Relaxed point defects in Bi3O2Se3 (I4/mmm)

Each is one defect in a periodic cell, named by the atoms that it adds and removes. Nearby atoms may have rearranged, and its site needn't be the most stable one. Unless it was free, the lattice is the bulk crystal's, which may come from another functional.

One interstitial Ni atom (Bi48NiO32Se48, charge +2), loosely relaxed in r2SCAN+rVV10:
129
Lattice="8.0349 -8.0349 0 8.0349 8.0349 0 6.0262 2.0087 22.3652" pbc="T T T"
Ni 6.02 4.018 0
Se 10.013 -6.018 1.172
Se 6.015 -1.951 1.169
Se 10.014 -2.009 1.172
Se 14.053 -2.025 1.161
Se 6.015 2.03 1.165
Se 10.05 2.018 1.172
Se 14.048 1.959 1.172
Se 10.048 6.027 1.172
Bi 7.997 -4.012 2.616
Bi 12.067 4.023 2.615
Bi 11.914 -4.013 2.694
Bi 3.959 -0.019 2.658
Bi 8.071 -0.019 2.658
Bi 11.996 0.029 2.659
Bi 16.104 0.03 2.658
Bi 8.15 4.021 2.695
O 8.022 -6.037 3.843
O 4.009 -1.989 3.843
O 8.023 -1.99 3.843
O 6.015 0.039 3.834
O 14.05 -0.03 3.835
O 12.044 1.998 3.843
O 6.015 4.021 3.78
O 6.016 -4.014 3.861
O 9.981 -4.014 3.884
O 12.004 -2.017 3.859
O 1.997 0.004 3.879
O 10.034 0.003 3.879
O 3.968 2.025 3.861
O 8.064 2.024 3.861
O 10.083 4.021 3.885
O 8.063 6.019 3.86
Bi 6.013 -1.987 5.093
Bi 14.047 -2.021 5.062
Bi 6.012 2.029 5.064
Bi 14.048 1.998 5.094
Bi 10.017 -6.022 5.151
Bi 10.018 -2.004 5.151
Bi 10.044 2.013 5.152
Bi 10.043 6.031 5.151
Se 8.013 -4.014 6.535
Se 12.033 -4.012 6.531
Se 4.009 0.018 6.532
Se 8.025 0.015 6.535
Se 12.047 -0.015 6.533
Se 16.058 -0.012 6.536
Se 8.036 4.021 6.532
Se 12.062 4.021 6.53
Bi 8.023 -4.018 9.195
Bi 12.05 -4.018 9.188
Bi 4.018 0.005 9.191
Bi 8.025 0.004 9.195
Bi 12.053 -0.004 9.191
Bi 16.059 -0.004 9.195
Bi 8.027 4.016 9.192
Bi 12.055 4.016 9.189
Se 10.037 -6.031 9.74
Se 6.023 -2.013 9.747
Se 10.038 -2.011 9.74
Se 10.042 2.004 9.738
Se 14.058 2.003 9.747
Se 10.04 6.022 9.738
Se 14.057 -2.014 9.754
Se 6.023 2.004 9.754
Se 12.046 -4.014 12.621
Se 8.029 0.003 12.623
Se 12.047 0.006 12.62
Se 16.059 0.002 12.625
Se 8.026 4.022 12.625
Se 12.046 4.028 12.613
Se 16.063 4.02 12.624
Se 12.045 8.039 12.613
Bi 10.03 -2.008 13.171
Bi 14.058 -2.008 13.171
Bi 6.026 2.002 13.171
Bi 10.029 2.012 13.171
Bi 14.059 2.011 13.17
Bi 18.063 2.001 13.173
Bi 10.026 6.028 13.175
Bi 14.063 6.029 13.172
Se 10.053 -2.015 15.831
Se 14.032 -2.012 15.833
Se 6.008 1.992 15.831
Se 10.038 2.022 15.831
Se 14.044 2.023 15.831
Se 18.076 1.991 15.831
Se 10.023 6.024 15.833
Se 14.063 6.023 15.832
Bi 8.036 -0.004 17.212
Bi 16.044 -0.003 17.211
Bi 8.009 4.013 17.212
Bi 16.069 4.013 17.212
Bi 12.039 -4.038 17.272
Bi 12.039 0.012 17.272
Bi 12.038 4.03 17.301
Bi 12.04 8.013 17.3
O 14.048 -4.037 18.521
O 12.04 -2.014 18.504
O 16.007 -2.012 18.479
O 10.034 0.01 18.522
O 14.048 0.01 18.52
O 18.028 -0.016 18.504
O 8.023 2.005 18.485
O 12.04 2.039 18.53
O 16.056 2.005 18.484
O 20.075 1.97 18.531
O 9.993 4.025 18.505
O 14.087 4.025 18.504
O 18.068 3.998 18.521
O 16.108 6.022 18.478
O 14.089 8.019 18.502
O 12.041 6.024 18.584
Bi 14.022 -2.014 19.748
Bi 6.061 2.029 19.705
Bi 9.985 1.98 19.707
Bi 14.094 1.98 19.705
Bi 18.019 2.028 19.706
Bi 9.905 6.023 19.671
Bi 14.175 6.023 19.67
Bi 10.056 -2.014 19.75
Se 12.041 -4.078 21.195
Se 8.037 -0.009 21.193
Se 12.045 0.042 21.192
Se 16.037 -0.007 21.193
Se 8.005 4.016 21.193
Se 12.038 4.035 21.204
Se 16.073 4.016 21.193
Se 12.043 8.014 21.2

One interstitial Ni atom (Bi48NiO32Se48, charge +4, atomic moments summing to 1.4 μB), loosely relaxed in r2SCAN+rVV10:
129
Lattice="8.0349 -8.0349 0 8.0349 8.0349 0 6.0262 2.0087 22.3652" pbc="T T T"
Ni 6.011 4.019 -0.001
Se 10.009 -6.022 1.16
Se 10.01 -2.003 1.16
Se 14.056 -2.03 1.154
Se 6.02 -1.94 1.164
Se 14.05 1.945 1.157
Se 6.018 2.037 1.159
Se 10.064 2.018 1.156
Se 10.063 6.025 1.156
Bi 7.999 -4.013 2.688
Bi 3.97 -0.019 2.719
Bi 8.067 -0.018 2.719
Bi 12.006 0.027 2.718
Bi 16.101 0.026 2.718
Bi 12.076 4.021 2.687
Bi 11.925 -4.014 2.759
Bi 8.143 4.021 2.759
O 6.018 4.021 3.813
O 8.022 -6.038 3.873
O 6.022 -4.015 3.894
O 9.98 -4.014 3.914
O 4.016 -1.991 3.873
O 8.022 -1.989 3.874
O 12.006 -2.017 3.89
O 1.999 0.003 3.909
O 6.02 0.04 3.865
O 10.035 0.004 3.909
O 14.055 -0.033 3.864
O 3.97 2.025 3.892
O 8.065 2.025 3.892
O 12.051 1.998 3.874
O 10.088 4.02 3.912
O 8.065 6.017 3.891
Bi 14.051 -2.022 5.123
Bi 6.016 2.031 5.124
Bi 10.021 -6.025 5.206
Bi 6.017 -1.984 5.156
Bi 10.022 -2 5.206
Bi 10.047 2.011 5.206
Bi 14.053 1.993 5.156
Bi 10.047 6.032 5.205
Se 12.033 -4.012 6.549
Se 12.051 -0.02 6.549
Se 8.038 4.024 6.548
Se 12.066 4.02 6.548
Se 8.011 -4.015 6.554
Se 4.01 0.021 6.55
Se 8.024 0.02 6.554
Se 16.059 -0.016 6.553
Bi 8.019 -4.018 9.216
Bi 12.053 -4.02 9.209
Bi 4.022 0.002 9.215
Bi 8.021 0.004 9.219
Bi 12.056 -0.003 9.211
Bi 16.057 -0.004 9.217
Bi 8.025 4.016 9.212
Bi 12.059 4.016 9.21
Se 10.036 -6.028 9.747
Se 10.039 -2.012 9.746
Se 10.041 2.007 9.747
Se 10.038 6.021 9.746
Se 6.021 -2.014 9.756
Se 14.056 -2.015 9.76
Se 6.021 2.007 9.761
Se 14.056 2.004 9.757
Se 12.041 -4.015 12.612
Se 8.029 0.003 12.615
Se 12.045 0.007 12.611
Se 16.06 0.001 12.618
Se 8.027 4.022 12.614
Se 12.045 4.026 12.607
Se 16.063 4.02 12.618
Se 12.042 8.039 12.606
Bi 14.053 -2.008 13.146
Bi 6.022 2.001 13.146
Bi 14.056 2.011 13.147
Bi 10.03 -2.005 13.154
Bi 10.028 2.011 13.151
Bi 18.063 2.001 13.151
Bi 10.026 6.029 13.153
Bi 14.059 6.031 13.151
Se 10.056 -2.016 15.816
Se 14.025 -2.012 15.81
Se 6.004 1.987 15.812
Se 10.037 2.028 15.815
Se 14.039 2.025 15.811
Se 18.075 1.986 15.813
Se 10.018 6.023 15.816
Se 14.059 6.024 15.817
Bi 12.039 -4.042 17.209
Bi 8.033 -0.002 17.157
Bi 12.038 0.016 17.209
Bi 16.042 0 17.156
Bi 8.007 4.011 17.157
Bi 12.036 4.031 17.241
Bi 16.067 4.011 17.158
Bi 12.037 8.013 17.241
O 16.001 -2.012 18.45
O 14.043 -4.036 18.492
O 12.042 -2.013 18.472
O 10.036 0.011 18.491
O 14.042 0.011 18.492
O 18.024 -0.015 18.472
O 8.02 2.005 18.454
O 12.039 2.041 18.501
O 16.053 2.006 18.454
O 20.074 1.969 18.501
O 9.991 4.026 18.475
O 14.085 4.026 18.473
O 18.07 3.999 18.49
O 16.109 6.023 18.45
O 14.086 8.019 18.472
O 12.038 6.024 18.552
Bi 6.052 2.027 19.645
Bi 9.989 1.982 19.647
Bi 14.085 1.982 19.646
Bi 18.022 2.027 19.646
Bi 9.909 6.024 19.607
Bi 14.162 6.022 19.604
Bi 10.06 -2.013 19.677
Bi 14.018 -2.013 19.679
Se 12.035 -4.091 21.202
Se 8.047 -0.01 21.205
Se 16.03 -0.002 21.208
Se 12.044 0.06 21.21
Se 7.993 4.012 21.209
Se 12.036 4.041 21.211
Se 16.082 4.018 21.205
Se 12.043 8.01 21.206

One interstitial Ni atom (Bi48NiO32Se48), loosely relaxed in r2SCAN+rVV10:
129
Lattice="8.0349 -8.0349 0 8.0349 8.0349 0 6.0262 2.0087 22.3652" pbc="T T T"
Se 10.052 -6.004 1.162
Se 6.027 -2 1.166
Se 10.05 -1.994 1.165
Se 14.061 -1.978 1.168
Se 6.027 2.023 1.165
Se 10.038 2.032 1.162
Se 14.06 2.034 1.162
Se 10.041 6.045 1.164
Bi 8.047 -3.986 2.588
Bi 12.061 -3.995 2.604
Bi 4.028 0.021 2.577
Bi 8.029 0.021 2.576
Bi 12.05 0.035 2.556
Bi 16.075 0.034 2.555
Bi 8.03 4.04 2.603
Bi 12.045 4.049 2.588
O 8.06 -6.002 3.809
O 6.028 -3.998 3.819
O 10.059 -3.997 3.834
O 4.013 -1.989 3.816
O 8.043 -1.99 3.817
O 12.04 -1.974 3.803
O 2.016 0.025 3.818
O 6.029 0.006 3.825
O 10.039 0.024 3.818
O 14.063 0.077 3.781
O 4.027 2.017 3.806
O 8.03 2.017 3.806
O 12.03 2.033 3.807
O 6.029 4.041 3.845
O 10.032 4.038 3.833
O 8.049 6.062 3.803
Bi 10.029 -6.039 5.034
Bi 14.064 -1.926 5.022
Bi 6.028 2.015 5.05
Bi 10.063 1.997 5.034
Bi 14.063 2.041 5.049
Bi 10.046 6.052 5.05
Bi 6.029 -1.989 5.064
Bi 10.048 -1.982 5.051
Se 8.052 -4.008 6.52
Se 4.023 0.015 6.524
Se 8.028 0.014 6.524
Se 12.057 0.031 6.483
Se 16.069 0.031 6.484
Se 12.035 4.034 6.517
Se 12.1 -4.003 6.558
Se 7.993 4.029 6.561
Ni 14.063 -3.203 7.706
Bi 12.035 0.009 9.143
Bi 16.084 0.011 9.146
Bi 8.049 -4.03 9.171
Bi 4.009 -0.028 9.182
Bi 8.042 -0.03 9.186
Bi 12.038 4.006 9.167
Bi 12.066 -4.06 9.259
Bi 8.018 3.974 9.262
Se 6.028 -2.044 9.748
Se 10.049 -2.015 9.725
Se 14.062 -1.945 9.666
Se 14.062 1.995 9.734
Se 10.033 6.022 9.719
Se 10.027 -6.068 9.78
Se 10.058 1.967 9.777
Se 6.026 1.939 9.852
Se 8.032 -0.02 12.637
Se 12.061 -0.016 12.599
Se 16.057 -0.019 12.599
Se 8.025 3.997 12.648
Se 12.047 4.01 12.624
Se 16.065 4.009 12.62
Se 12.044 8.018 12.638
Se 12.055 -4.035 12.654
Bi 10.036 -2.022 13.189
Bi 14.067 -2.025 13.205
Bi 6.03 1.99 13.207
Bi 10.038 1.995 13.191
Bi 14.065 2.001 13.184
Bi 18.064 1.995 13.192
Bi 10.032 6.012 13.19
Bi 14.063 6.011 13.19
Se 10.047 -2.012 15.839
Se 14.059 -2.013 15.847
Se 10.046 1.997 15.844
Se 14.064 2 15.834
Se 18.077 1.997 15.843
Se 10.042 6.023 15.84
Se 14.062 6.022 15.84
Se 6.024 1.999 15.857
Bi 12.048 -4.027 17.303
Bi 8.034 -0.004 17.301
Bi 12.048 0.001 17.304
Bi 16.074 -0.001 17.304
Bi 8.039 4.009 17.303
Bi 12.053 4.014 17.3
Bi 16.069 4.014 17.299
Bi 12.053 8.029 17.301
O 14.06 -4.022 18.541
O 12.051 -2.013 18.528
O 16.069 -2.014 18.528
O 10.044 -0.004 18.543
O 14.06 -0.004 18.541
O 18.077 -0.005 18.544
O 8.036 2.005 18.532
O 12.052 2.006 18.53
O 16.069 2.006 18.529
O 20.084 2.004 18.532
O 10.043 4.013 18.542
O 14.061 4.013 18.539
O 18.077 4.011 18.541
O 12.051 6.021 18.53
O 16.069 6.021 18.528
O 14.061 8.029 18.543
Bi 10.043 -2.015 19.768
Bi 14.059 -2.015 19.767
Bi 6.024 2.002 19.768
Bi 10.042 2.003 19.772
Bi 14.06 2.003 19.768
Bi 18.077 2.002 19.771
Bi 10.041 6.019 19.77
Bi 14.061 6.019 19.769
Se 12.053 -4.019 21.185
Se 8.037 -0.004 21.188
Se 12.052 -0.004 21.189
Se 16.067 -0.005 21.189
Se 8.034 4.012 21.187
Se 12.053 4.012 21.189
Se 16.069 4.013 21.186
Se 12.054 8.031 21.192

One interstitial Ni atom (Bi48NiO32Se48, charge +1, atomic moments summing to 0.8 μB), relaxed in r2SCAN+rVV10:
129
Lattice="8.0349 -8.0349 0 8.0349 8.0349 0 6.0262 2.0087 22.3652" pbc="T T T"
Ni 6.019 4.018 -0.002
Se 10.024 -6.016 1.171
Se 6.016 -1.982 1.17
Se 10.025 -2.011 1.171
Se 14.052 -1.988 1.189
Se 6.017 1.993 1.191
Se 10.044 2.018 1.17
Se 14.052 1.989 1.171
Se 10.043 6.026 1.169
Bi 8.011 -4.012 2.601
Bi 3.974 -0.016 2.632
Bi 8.059 -0.014 2.632
Bi 12.011 0.025 2.632
Bi 16.093 0.024 2.632
Bi 12.058 4.023 2.602
Bi 11.974 -4.013 2.651
Bi 8.095 4.022 2.651
O 8.026 -6.031 3.832
O 6.017 -4.013 3.848
O 4.008 -1.995 3.832
O 8.026 -1.995 3.832
O 12.016 -2.008 3.847
O 6.016 0.024 3.832
O 14.051 -0.014 3.832
O 3.98 2.017 3.848
O 8.052 2.017 3.848
O 12.043 2.004 3.833
O 6.016 4.022 3.815
O 8.052 6.027 3.848
O 10.007 -4.013 3.863
O 1.999 0.004 3.861
O 10.035 0.004 3.86
O 10.06 4.022 3.863
Bi 10.029 -6.018 5.114
Bi 6.015 -1.994 5.076
Bi 10.03 -2.006 5.114
Bi 14.049 -2.01 5.06
Bi 6.014 2.021 5.06
Bi 10.035 2.017 5.115
Bi 14.051 2.006 5.076
Bi 10.035 6.028 5.115
Se 8.016 -4.01 6.53
Se 12.038 -4.01 6.534
Se 4.01 0.013 6.532
Se 8.021 0.014 6.531
Se 12.05 -0.006 6.534
Se 16.056 -0.005 6.533
Se 8.03 4.023 6.532
Se 12.056 4.021 6.53
Bi 8.033 -4.018 9.18
Bi 12.038 -4.017 9.185
Bi 4.006 0.002 9.185
Bi 8.035 0.003 9.183
Bi 12.042 -0.003 9.186
Bi 16.07 -0.003 9.185
Bi 8.037 4.017 9.183
Bi 12.045 4.017 9.181
Se 10.038 -6.029 9.746
Se 6.022 -2.012 9.747
Se 10.037 -2.014 9.745
Se 10.04 2.007 9.744
Se 14.056 2.005 9.746
Se 10.04 6.02 9.744
Se 14.057 -2.015 9.753
Se 6.022 2.007 9.75
Se 12.043 -4.015 12.624
Se 8.027 0.005 12.624
Se 12.044 0.004 12.622
Se 16.059 0.002 12.624
Se 8.025 4.021 12.625
Se 12.045 4.024 12.614
Se 16.061 4.021 12.624
Se 12.044 8.037 12.614
Bi 10.038 -2.005 13.181
Bi 14.046 -2.005 13.186
Bi 6.013 2.001 13.184
Bi 10.038 2.007 13.179
Bi 14.048 2.006 13.182
Bi 18.071 2 13.18
Bi 10.034 6.03 13.176
Bi 14.052 6.03 13.181
Se 10.043 -2.015 15.833
Se 14.038 -2.013 15.837
Se 6.011 1.999 15.834
Se 10.035 2.015 15.83
Se 14.046 2.015 15.832
Se 18.068 1.997 15.832
Se 10.026 6.023 15.83
Se 14.055 6.023 15.833
Bi 8.024 -0.008 17.25
Bi 16.054 -0.008 17.249
Bi 8.02 4.016 17.25
Bi 16.058 4.015 17.25
Bi 12.039 -4.032 17.287
Bi 12.04 0.003 17.286
Bi 12.039 4.019 17.303
Bi 12.039 8.024 17.303
O 14.049 -4.032 18.531
O 12.04 -2.014 18.515
O 16.031 -2.013 18.502
O 10.031 0.004 18.53
O 14.049 0.004 18.531
O 18.039 -0.008 18.516
O 8.023 2.004 18.503
O 12.04 2.023 18.53
O 16.056 2.004 18.503
O 20.074 1.985 18.532
O 10.005 4.016 18.516
O 14.074 4.016 18.516
O 18.065 4.003 18.53
O 12.039 6.022 18.548
O 16.083 6.022 18.501
O 14.075 8.027 18.516
Bi 6.047 2.024 19.732
Bi 9.998 1.983 19.731
Bi 14.08 1.983 19.731
Bi 18.032 2.024 19.732
Bi 9.962 6.021 19.714
Bi 14.116 6.021 19.713
Bi 10.044 -2.015 19.762
Bi 14.034 -2.014 19.763
Se 12.043 -4.044 21.193
Se 8.031 -0.009 21.192
Se 12.038 0.021 21.192
Se 16.05 -0.01 21.193
Se 8.016 4.017 21.194
Se 12.041 3.997 21.175
Se 16.067 4.017 21.193
Se 12.041 8.051 21.173

One interstitial Ni atom (Bi48NiO32Se48, charge +3, atomic moments summing to 0.7 μB), relaxed in r2SCAN+rVV10:
129
Lattice="8.0349 -8.0349 0 8.0349 8.0349 0 6.0262 2.0087 22.3652" pbc="T T T"
Ni 6.018 4.019 -0.001
Se 9.995 -6.021 1.165
Se 9.994 -2.002 1.165
Se 14.054 -2.026 1.156
Se 6.018 -1.939 1.164
Se 14.05 1.946 1.157
Se 6.018 2.032 1.162
Se 10.067 2.011 1.164
Se 10.065 6.031 1.164
Bi 8.003 -4.013 2.663
Bi 11.92 -4.014 2.72
Bi 3.96 -0.009 2.691
Bi 8.073 -0.008 2.691
Bi 11.997 0.016 2.69
Bi 16.107 0.016 2.691
Bi 8.149 4.02 2.72
Bi 12.066 4.022 2.662
O 6.016 4.02 3.794
O 8.021 -6.041 3.858
O 6.016 -4.014 3.883
O 9.98 -4.014 3.903
O 4.012 -1.987 3.857
O 8.022 -1.986 3.859
O 12.002 -2.023 3.879
O 1.999 0.003 3.9
O 6.016 0.044 3.852
O 10.035 0.003 3.9
O 14.051 -0.037 3.851
O 3.966 2.03 3.88
O 8.068 2.029 3.88
O 12.048 1.993 3.857
O 10.088 4.019 3.902
O 8.068 6.012 3.879
Bi 6.015 -1.983 5.122
Bi 14.05 -2.025 5.092
Bi 6.014 2.032 5.093
Bi 14.05 1.992 5.121
Bi 10.018 -6.024 5.184
Bi 10.019 -2.004 5.184
Bi 10.048 2.01 5.183
Bi 10.046 6.03 5.183
Se 8.009 -4.015 6.548
Se 12.033 -4.014 6.545
Se 4.012 0.019 6.546
Se 8.021 0.019 6.549
Se 12.052 -0.018 6.547
Se 16.057 -0.017 6.548
Se 8.039 4.019 6.544
Se 12.065 4.02 6.544
Bi 8.03 -4.016 9.209
Bi 12.04 -4.016 9.206
Bi 4.008 0.003 9.209
Bi 8.033 0.004 9.211
Bi 12.045 -0.005 9.209
Bi 16.067 -0.005 9.209
Bi 8.036 4.018 9.205
Bi 12.048 4.018 9.206
Se 10.036 -6.028 9.743
Se 10.038 -2.012 9.746
Se 10.04 2.007 9.741
Se 14.056 2.005 9.748
Se 10.039 6.022 9.744
Se 6.021 -2.011 9.75
Se 14.057 -2.014 9.753
Se 6.021 2.007 9.751
Se 12.044 -4.016 12.616
Se 8.029 0.005 12.625
Se 12.045 0.007 12.617
Se 16.057 0.003 12.624
Se 8.025 4.022 12.623
Se 12.045 4.025 12.609
Se 16.063 4.021 12.625
Se 12.045 8.037 12.609
Bi 10.038 -2.007 13.155
Bi 14.048 -2.008 13.157
Bi 6.017 2.001 13.156
Bi 10.035 2.012 13.154
Bi 14.051 2.011 13.156
Bi 18.07 2 13.154
Bi 10.03 6.029 13.156
Bi 14.056 6.029 13.159
Se 10.053 -2.015 15.817
Se 14.027 -2.012 15.819
Se 6.009 1.988 15.818
Se 10.037 2.027 15.817
Se 14.043 2.027 15.818
Se 18.076 1.987 15.816
Se 10.02 6.024 15.819
Se 14.064 6.021 15.82
Bi 12.039 -4.043 17.242
Bi 8.037 -0.002 17.18
Bi 12.038 0.018 17.242
Bi 16.041 -0.002 17.18
Bi 8.007 4.014 17.181
Bi 16.071 4.013 17.181
Bi 12.039 4.033 17.272
Bi 12.039 8.011 17.271
O 14.044 -4.04 18.506
O 12.039 -2.013 18.481
O 16.002 -2.011 18.462
O 10.036 0.015 18.507
O 14.043 0.015 18.507
O 18.023 -0.021 18.484
O 8.023 2.006 18.463
O 12.039 2.045 18.513
O 16.056 2.005 18.464
O 20.075 1.964 18.512
O 9.989 4.031 18.486
O 14.09 4.031 18.485
O 18.07 3.994 18.506
O 16.112 6.023 18.461
O 14.092 8.014 18.483
O 12.039 6.023 18.571
Bi 9.906 6.023 19.645
Bi 14.172 6.023 19.643
Bi 10.053 -2.014 19.702
Bi 14.024 -2.013 19.702
Bi 6.061 2.017 19.672
Bi 9.983 1.992 19.674
Bi 14.094 1.992 19.674
Bi 18.017 2.017 19.673
Se 12.039 -4.091 21.202
Se 8.057 -0.003 21.199
Se 16.019 0 21.201
Se 12.044 0.06 21.209
Se 7.984 4.014 21.201
Se 12.038 4.037 21.207
Se 16.091 4.012 21.199
Se 12.042 8.014 21.202
